Relaxed structures: P42/mnm IrO2(110) on R-3m Bi2Te2Se(0001)

5 cells of IrO2(110) on 6 of Bi2Te2Se(0001), with [1-1-2] along [1-210]; the film is strained by +0.1% and −3.6% in the plane and +0.9% along its normal. The learned potential PET-MAD placed the film on the substrate, for up to three pairs of terminations. DFT then relaxed up to 6 Å on each side of the interface, with the rest of the substrate held and the rest of the film rigid, and the same atoms of each slab alone.

The strained slab of P42/mnm IrO2(110) alone (40 Ir and 80 O atoms), relaxed in r2SCAN+rVV10:
120
Lattice="-8.6126 0 0 2.1532 -11.1881 0 0 0 25.6" pbc="T T F"
O -1.222 -10.816 6.783
O -3.375 -8.578 6.783
O -5.528 -6.34 6.783
O -7.681 -4.103 6.784
O -1.222 -1.865 6.783
O 1.166 -10.524 7.946
O -0.987 -8.286 7.946
O -3.14 -6.048 7.946
O -5.294 -3.811 7.946
O -7.447 -1.573 7.946
O -3.596 -11.092 7.98
Ir -2.29 -9.69 7.97
O -5.749 -8.855 7.98
Ir -4.444 -7.452 7.97
O 0.71 -6.617 7.98
Ir -6.597 -5.214 7.97
O -1.443 -4.38 7.98
Ir -0.137 -2.977 7.97
O -3.596 -2.142 7.98
Ir -2.291 -0.739 7.97
Ir -5.52 -10.806 8.059
Ir 0.94 -8.568 8.059
Ir -1.213 -6.331 8.059
Ir -3.367 -4.093 8.059
Ir -5.52 -1.855 8.059
O -1.225 -10.82 9.228
O -3.378 -8.583 9.228
O -5.531 -6.345 9.228
O -7.684 -4.107 9.228
O -1.225 -1.869 9.228
O -5.608 -10.894 9.975
O 0.851 -8.656 9.975
O -1.302 -6.419 9.975
O -3.455 -4.181 9.975
O -5.608 -1.944 9.975
O 0.669 -11.132 11.211
Ir -1.254 -10.846 11.185
O -3.183 -10.564 11.167
Ir -6.638 -9.73 11.201
O -1.484 -8.894 11.211
Ir -3.408 -8.608 11.185
O -5.336 -8.326 11.167
Ir -0.179 -7.492 11.201
O -3.637 -6.656 11.211
Ir -5.561 -6.37 11.185
O 1.124 -6.089 11.167
Ir -2.332 -5.255 11.201
O -5.79 -4.419 11.211
Ir -7.714 -4.133 11.185
O -1.029 -3.851 11.167
Ir -4.485 -3.017 11.201
O -7.943 -2.181 11.211
Ir -1.254 -1.895 11.185
O -3.183 -1.614 11.167
Ir -6.638 -0.779 11.201
O -5.56 -10.847 12.437
O 0.9 -8.609 12.437
O -1.253 -6.371 12.437
O -3.406 -4.134 12.437
O -5.56 -1.896 12.437
O -1.251 -10.843 13.164
O -3.404 -8.605 13.164
O -5.558 -6.368 13.164
O -7.711 -4.13 13.164
O -1.251 -1.893 13.164
O -3.633 -11.126 14.378
Ir -5.558 -10.842 14.404
O 1.124 -10.566 14.435
Ir -2.331 -9.727 14.401
O -5.786 -8.888 14.378
Ir 0.902 -8.605 14.404
O -1.029 -8.329 14.435
Ir -4.484 -7.489 14.401
O 0.673 -6.651 14.378
Ir -1.252 -6.367 14.404
O -3.182 -6.091 14.435
Ir -6.637 -5.252 14.401
O -1.48 -4.413 14.378
Ir -3.405 -4.13 14.404
O -5.335 -3.854 14.435
Ir -0.178 -3.014 14.401
O -3.633 -2.175 14.378
Ir -5.558 -1.892 14.404
O -7.488 -1.616 14.435
Ir -2.331 -0.777 14.401
O -1.292 -10.883 15.616
O -3.445 -8.645 15.616
O -5.598 -6.407 15.616
O -7.752 -4.17 15.616
O -1.292 -1.932 15.616
O -5.517 -10.803 16.356
O 0.942 -8.565 16.356
O -1.211 -6.328 16.356
O -3.364 -4.09 16.356
O -5.517 -1.853 16.356
Ir -1.207 -10.796 17.537
Ir -3.36 -8.558 17.537
Ir -5.513 -6.32 17.537
Ir -7.666 -4.083 17.537
Ir -1.207 -1.845 17.537
O 0.715 -11.085 17.632
Ir -6.59 -9.68 17.628
O -1.438 -8.847 17.632
Ir -0.13 -7.442 17.628
O -3.591 -6.61 17.632
Ir -2.283 -5.204 17.628
O -5.745 -4.372 17.632
Ir -4.436 -2.967 17.628
O -7.898 -2.135 17.632
Ir -6.59 -0.729 17.628
O -3.129 -10.51 17.685
O -5.282 -8.272 17.685
O -7.435 -6.034 17.685
O -0.975 -3.797 17.685
O -3.129 -1.559 17.685
O -5.529 -10.814 18.797
O 0.93 -8.576 18.797
O -1.223 -6.339 18.797
O -3.376 -4.101 18.797
O -5.529 -1.863 18.797
